Relaxed crystal structures

Fe4GeO8 (P63mc), relaxed in r2SCAN:
{"group": "P6_3mc", "cell": {"a": 5.841, "c": 9.33}, "sites": [["Fe", "6c", 0.1578, 0.8422, 0.635], ["Fe", "2b", "1/3", "2/3", 0.3342], ["Ge", "2b", "1/3", "2/3", 0.9456], ["O", "2a", 0, 0, 0.02], ["O", "2b", "1/3", "2/3", 0.7522], ["O", "6c", 0.1706, 0.8294, 0.2395], ["O", "6c", 0.5042, 0.4958, -0.0036]]}

Fe4GeO8 (R3m), relaxed in r2SCAN:
{"group": "R3m", "cell": {"a": 5.91, "c": 13.893}, "sites": [["Fe", "9b", 0.8293, 0.1707, 0.168], ["Fe", "3a", 0, 0, 0.6179], ["Ge", "3a", 0, 0, 0.3833], ["O", "3a", 0, 0, 0.2513], ["O", "3a", 0, 0, 0.753], ["O", "9b", 0.168, 0.832, 0.0867], ["O", "9b", 0.8353, 0.1647, 0.9065]]}

Fe15Al4Ge4O32 (R3), relaxed in r2SCAN:
{"group": "R3", "cell": {"a": 11.78, "c": 14.253}, "sites": [["Fe", "9b", 0.8464, 0.9236, 0.1553], ["Fe", "9b", 0.1572, 0.0794, 0.8467], ["Fe", "9b", 0.6657, 0.838, 0.3279], ["Fe", "9b", 0.9829, 0.7419, 0.5058], ["Fe", "9b", -0.0061, 0.2455, 0.499], ["Ge", "3a", 0, 0, 0.378], ["Ge", "9b", 0.3416, 0.1708, 0.0437], ["Al", "3a", 0, 0, 0.6299], ["Al", "9b", 0.6606, 0.8268, 0.9545], ["O", "3a", 0, 0, 0.2535], ["O", "3a", 0, 0, 0.7544], ["O", "9b", 0.3365, 0.1719, 0.918], ["O", "9b", 0.666, 0.8329, 0.0794], ["O", "9b", 0.1801, 0.0893, 0.0846], ["O", "9b", 0.8198, 0.9083, 0.9087], ["O", "9b", 0.8349, 0.9185, 0.4191], ["O", "9b", 0.1618, 0.077, 0.5863], ["O", "9b", 0.3293, 0.4166, 0.4164], ["O", "9b", 0.33, 0.9116, 0.4168], ["O", "9b", 0.6737, 0.5855, 0.5818], ["O", "9b", 0.665, 0.0897, 0.5807]]}

Fe16Al4Ge3O32 (P1), relaxed in r2SCAN:
{"group": "P1", "cell": {"a": 8.291, "b": 8.298, "c": 8.31, "alpha": 90.33, "beta": 90.45, "gamma": 90.78}, "sites": [["Fe", "1a", 0, 0, 0], ["Fe", "1a", 0.001, 0.2284, 0.7722], ["Fe", "1a", 0.0087, 0.5033, 0.5207], ["Fe", "1a", 0.021, 0.7409, 0.2801], ["Fe", "1a", 0.2434, 0.5198, 0.2872], ["Fe", "1a", 0.2471, 0.9813, 0.7457], ["Fe", "1a", 0.2574, 0.2455, 0.0153], ["Fe", "1a", 0.4763, 0.9705, 0.5144], ["Fe", "1a", 0.4877, 0.7365, 0.7461], ["Fe", "1a", 0.4914, 0.2421, 0.2578], ["Fe", "1a", 0.5073, 0.5043, 0.0014], ["Fe", "1a", 0.6276, 0.1172, 0.8851], ["Fe", "1a", 0.738, 0.2268, 0.4984], ["Fe", "1a", 0.7416, 0.7369, 0.0082], ["Fe", "1a", 0.7434, 0.9985, 0.2679], ["Fe", "1a", 0.7544, 0.4895, 0.7529], ["Al", "1a", 0.3732, 0.3565, 0.6368], ["Al", "1a", 0.3743, 0.8751, 0.1268], ["Al", "1a", 0.8637, 0.8605, 0.635], ["Al", "1a", 0.8752, 0.3701, 0.1357], ["Ge", "1a", 0.1168, 0.1263, 0.3858], ["Ge", "1a", 0.126, 0.6196, 0.8994], ["Ge", "1a", 0.6304, 0.6146, 0.3807], ["O", "1a", 0.0003, 0.2456, 0.0156], ["O", "1a", 0.0064, 0.4944, 0.7693], ["O", "1a", 0.2405, 0.0083, 0.5063], ["O", "1a", 0.2422, 0.2478, 0.2611], ["O", "1a", 0.2456, 0.0023, 0.0099], ["O", "1a", 0.2456, 0.2355, 0.7643], ["O", "1a", 0.2462, 0.4702, 0.5131], ["O", "1a", 0.2491, 0.7425, 0.7803], ["O", "1a", 0.2501, 0.4918, 0.0197], ["O", "1a", 0.2517, 0.749, 0.2416], ["O", "1a", 0.4936, 0.9862, 0.7566], ["O", "1a", 0.4983, 0.4924, 0.257], ["O", "1a", 0.4994, 0.2345, 0.5112], ["O", "1a", 0.4985, 0.2492, 0.0124], ["O", "1a", 0.499, 0.4844, 0.7608], ["O", "1a", 0.4989, 0.998, 0.2568], ["O", "1a", 0.5, 0.7498, 0.0079], ["O", "1a", 0.5122, 0.7348, 0.504], ["O", "1a", 0.7405, 0.9862, 0.5137], ["O", "1a", 0.7431, 0.7337, 0.7634], ["O", "1a", 0.7477, 0.2452, 0.2548], ["O", "1a", 0.7482, 0.4852, 0.5031], ["O", "1a", 0.7505, 0.74, 0.2543], ["O", "1a", 0.7524, 0.4906, 0.0084], ["O", "1a", 0.7597, 0.9868, 0.0149], ["O", "1a", 0.7633, 0.248, 0.7504], ["O", "1a", 0.9755, 0.7344, 0.5101], ["O", "1a", 0.9895, 0.2459, 0.5096], ["O", "1a", 0.9941, 0.9834, 0.7555], ["O", "1a", 0.9937, 0.9946, 0.2642], ["O", "1a", 0.9981, 0.7431, 0.0186], ["O", "1a", 0.9992, 0.4949, 0.2625]]}

Fe16Al4Ge3O32 (P1), relaxed in HSE06:
{"group": "P1", "cell": {"a": 8.31, "b": 8.299, "c": 8.32, "alpha": 90.28, "beta": 90.63, "gamma": 90.31}, "sites": [["Fe", "1a", 0, 0, 0], ["Fe", "1a", -0.0033, 0.2238, 0.7773], ["Fe", "1a", 0.0064, 0.5012, 0.5232], ["Fe", "1a", 0.0215, 0.7405, 0.279], ["Fe", "1a", 0.2449, 0.5183, 0.2799], ["Fe", "1a", 0.243, 0.9795, 0.7547], ["Fe", "1a", 0.2637, 0.2414, 0.0181], ["Fe", "1a", 0.4824, 0.9689, 0.5163], ["Fe", "1a", 0.4883, 0.7427, 0.7435], ["Fe", "1a", 0.4946, 0.2376, 0.2549], ["Fe", "1a", 0.5099, 0.5002, 0.0039], ["Fe", "1a", 0.3711, 0.3559, 0.6383], ["Fe", "1a", 0.7406, 0.2237, 0.5], ["Fe", "1a", 0.7404, 0.735, 0.0092], ["Fe", "1a", 0.7464, 0.9951, 0.2672], ["Fe", "1a", 0.7489, 0.4845, 0.7613], ["Al", "1a", 0.6286, 0.1114, 0.8836], ["Al", "1a", 0.377, 0.8723, 0.13], ["Al", "1a", 0.8631, 0.8565, 0.6375], ["Al", "1a", 0.8786, 0.3682, 0.1414], ["Ge", "1a", 0.1207, 0.1239, 0.3881], ["Ge", "1a", 0.1252, 0.6162, 0.8986], ["Ge", "1a", 0.6338, 0.6103, 0.3808], ["O", "1a", 0.0023, 0.2431, 0.0195], ["O", "1a", 0.0067, 0.4914, 0.7669], ["O", "1a", 0.2477, 0.0109, 0.5095], ["O", "1a", 0.2421, 0.2461, 0.2618], ["O", "1a", 0.2448, 0.0006, 0.0171], ["O", "1a", 0.2371, 0.2335, 0.7754], ["O", "1a", 0.2364, 0.4752, 0.5077], ["O", "1a", 0.2503, 0.7384, 0.7856], ["O", "1a", 0.2459, 0.4872, 0.0215], ["O", "1a", 0.2529, 0.7453, 0.2399], ["O", "1a", 0.5017, 0.9887, 0.7586], ["O", "1a", 0.4999, 0.4901, 0.2598], ["O", "1a", 0.5072, 0.2301, 0.5075], ["O", "1a", 0.5027, 0.2371, 0.0048], ["O", "1a", 0.4969, 0.4932, 0.7658], ["O", "1a", 0.5005, 0.9929, 0.2611], ["O", "1a", 0.505, 0.7501, 0.0103], ["O", "1a", 0.5181, 0.7319, 0.5044], ["O", "1a", 0.742, 0.9854, 0.5154], ["O", "1a", 0.7433, 0.7336, 0.7669], ["O", "1a", 0.7527, 0.2441, 0.2604], ["O", "1a", 0.7527, 0.4805, 0.5035], ["O", "1a", 0.7516, 0.7358, 0.2549], ["O", "1a", 0.7586, 0.4934, 0.0174], ["O", "1a", 0.7562, 0.9873, 0.0092], ["O", "1a", 0.7537, 0.2373, 0.7592], ["O", "1a", 0.975, 0.73, 0.5117], ["O", "1a", 0.9916, 0.2425, 0.5133], ["O", "1a", 0.9899, 0.9803, 0.7581], ["O", "1a", 0.9974, 0.9943, 0.2672], ["O", "1a", 0.9967, 0.7405, 0.0173], ["O", "1a", 0.0017, 0.4923, 0.2691]]}

Fe16Al6GeO32 (P1), relaxed in r2SCAN:
{"group": "P1", "cell": {"a": 8.278, "b": 8.265, "c": 8.29, "alpha": 90.53, "beta": 90.67, "gamma": 90.15}, "sites": [["Fe", "1a", 0, 0, 0], ["Fe", "1a", -0.0034, 0.2373, 0.7639], ["Fe", "1a", 0.008, 0.5039, 0.5171], ["Fe", "1a", 0.0183, 0.7455, 0.2711], ["Fe", "1a", 0.242, 0.5126, 0.2673], ["Fe", "1a", 0.2401, 0.9767, 0.7383], ["Fe", "1a", 0.2506, 0.2464, 0.0124], ["Fe", "1a", 0.4779, 0.9789, 0.5003], ["Fe", "1a", 0.4793, 0.744, 0.7418], ["Fe", "1a", 0.4886, 0.2398, 0.2485], ["Fe", "1a", 0.5027, 0.4992, -0.0038], ["Fe", "1a", 0.3664, 0.3565, 0.6284], ["Fe", "1a", 0.7436, 0.2331, 0.4982], ["Fe", "1a", 0.75, 0.7507, 0.0081], ["Fe", "1a", 0.7488, 0.9905, 0.2524], ["Fe", "1a", 0.7413, 0.4967, 0.7658], ["Al", "1a", 0.6218, 0.121, 0.8748], ["Al", "1a", 0.3725, 0.8704, 0.1189], ["Al", "1a", 0.8617, 0.8633, 0.6292], ["Al", "1a", 0.8716, 0.3694, 0.1359], ["Al", "1a", 0.1164, 0.1271, 0.3816], ["Al", "1a", 0.1202, 0.6181, 0.8911], ["Ge", "1a", 0.6271, 0.614, 0.3812], ["O", "1a", -0.0061, 0.2461, 0.0104], ["O", "1a", -0.004, 0.4943, 0.7598], ["O", "1a", 0.2455, 0.013, 0.5061], ["O", "1a", 0.2429, 0.2468, 0.2554], ["O", "1a", 0.2454, 0.0004, 0.0006], ["O", "1a", 0.2356, 0.2316, 0.7637], ["O", "1a", 0.2372, 0.4798, 0.4997], ["O", "1a", 0.2471, 0.7448, 0.7786], ["O", "1a", 0.2483, 0.4893, 0.011], ["O", "1a", 0.2502, 0.7461, 0.2339], ["O", "1a", 0.4945, 0.9939, 0.752], ["O", "1a", 0.4982, 0.4915, 0.2567], ["O", "1a", 0.5042, 0.232, 0.4977], ["O", "1a", 0.4999, 0.2491, -0.0007], ["O", "1a", 0.4957, 0.4966, 0.7537], ["O", "1a", 0.499, 0.9941, 0.2483], ["O", "1a", 0.504, 0.7442, 0.0009], ["O", "1a", 0.5098, 0.7401, 0.503], ["O", "1a", 0.7389, 0.992, 0.5047], ["O", "1a", 0.7393, 0.7405, 0.758], ["O", "1a", 0.7448, 0.2436, 0.2552], ["O", "1a", 0.7464, 0.4863, 0.5065], ["O", "1a", 0.7449, 0.7396, 0.2545], ["O", "1a", 0.7483, 0.4943, 0.0112], ["O", "1a", 0.7485, 0.9979, 0.0004], ["O", "1a", 0.7467, 0.2471, 0.7523], ["O", "1a", 0.9747, 0.7366, 0.5033], ["O", "1a", 0.9875, 0.2486, 0.5079], ["O", "1a", 0.991, 0.9876, 0.7518], ["O", "1a", 0.9926, 0.9963, 0.2571], ["O", "1a", 0.9911, 0.7447, 0.0127], ["O", "1a", -0.0054, 0.4959, 0.2613]]}

Fe4AlGeO8 (R3), relaxed in r2SCAN:
{"group": "R3", "cell": {"a": 11.758, "c": 14.427}, "sites": [["Fe", "9b", 0.0871, 0.1678, 0.7917], ["Fe", "9b", 0.3363, 0.1722, 0.2924], ["Fe", "9b", 0.6652, 0.5762, 0.4559], ["Fe", "9b", 0.9143, 0.0834, 0.4664], ["Fe", "9b", 0.4291, 0.3571, 0.4628], ["Fe", "3a", 0, 0, 0.6069], ["Al", "3a", 0, 0, 0.0015], ["Al", "9b", 0.6618, 0.8247, 0.582], ["Ge", "3a", 0, 0, 0.258], ["Ge", "9b", 0.1659, 0.832, 0.3346], ["O", "3a", 0, 0, 0.3811], ["O", "3a", 0, 0, 0.8774], ["O", "9b", 0.5814, 0.6592, 0.5406], ["O", "9b", 0.5827, 0.9098, 0.5427], ["O", "9b", 0.9171, 0.8378, 0.216], ["O", "9b", 0.0845, 0.1749, 0.5404], ["O", "9b", 0.668, 0.8285, 0.7043], ["O", "9b", 0.3349, 0.1716, 0.5443], ["O", "9b", 0.7523, 0.4982, 0.38], ["O", "9b", 0.9192, 0.8337, 0.7055], ["O", "9b", 0.2469, -0.0034, 0.3753], ["O", "9b", 0.7467, -0.0006, 0.3757]]}

Fe4AlGeO8 (P21), relaxed in r2SCAN:
{"group": "P2_1", "cell": {"a": 8.317, "b": 8.32, "c": 8.318, "beta": 89.86}, "sites": [["Fe", "2a", 0.8796, 0.868, 0.3751], ["Fe", "2a", 0.6258, 0.1329, 0.8686], ["Fe", "2a", 0.6225, 0.8793, 0.6167], ["Fe", "2a", 0.8761, 0.1296, 0.1188], ["Fe", "2a", 0.8738, 0.6253, 0.6207], ["Fe", "2a", 0.6393, 0.3803, 0.1311], ["Fe", "2a", 0.6114, 0.6056, 0.3583], ["Fe", "2a", 0.8912, 0.3867, 0.8589], ["Al", "2a", -0.0004, 0.0028, 0.7505], ["Al", "2a", 0.2437, 0.7441, 0.5056], ["Ge", "2a", 0.4983, 0.0005, 0.2515], ["Ge", "2a", 0.2553, 0.2575, 0.0079], ["O", "2a", 0.875, 0.878, 0.6279], ["O", "2a", 0.8785, 0.1312, 0.8757], ["O", "2a", 0.1224, 0.8825, 0.8807], ["O", "2a", 0.1314, 0.1261, 0.6321], ["O", "2a", 0.3727, 0.878, 0.1286], ["O", "2a", 0.3749, 0.1211, 0.378], ["O", "2a", 0.6197, 0.8722, 0.3717], ["O", "2a", 0.6201, 0.1234, 0.1265], ["O", "2a", 0.3813, 0.3807, 0.1286], ["O", "2a", 0.3769, 0.1324, 0.8867], ["O", "2a", 0.1361, 0.3774, 0.8808], ["O", "2a", 0.1317, 0.1333, 0.1272], ["O", "2a", 0.3723, 0.8642, 0.625], ["O", "2a", 0.3686, 0.6253, 0.3803], ["O", "2a", 0.1254, 0.8716, 0.3835], ["O", "2a", 0.1213, 0.6198, 0.6323]]}

Fe4AlGeO8 (P213), relaxed in r2SCAN:
{"group": "P2_13", "cell": {"a": 8.271}, "sites": [["Fe", "12b", 0.133, 0.3792, 0.8528], ["Fe", "4a", 0.2438, 0.2438, 0.2438], ["Al", "4a", 0.6113, 0.6113, 0.6113], ["Ge", "4a", 0.0177, 0.0177, 0.0177], ["O", "4a", 0.3731, 0.3731, 0.3731], ["O", "4a", 0.8968, 0.8968, 0.8968], ["O", "12b", 0.1186, 0.1145, 0.387], ["O", "12b", 0.1518, 0.1261, 0.8877]]}
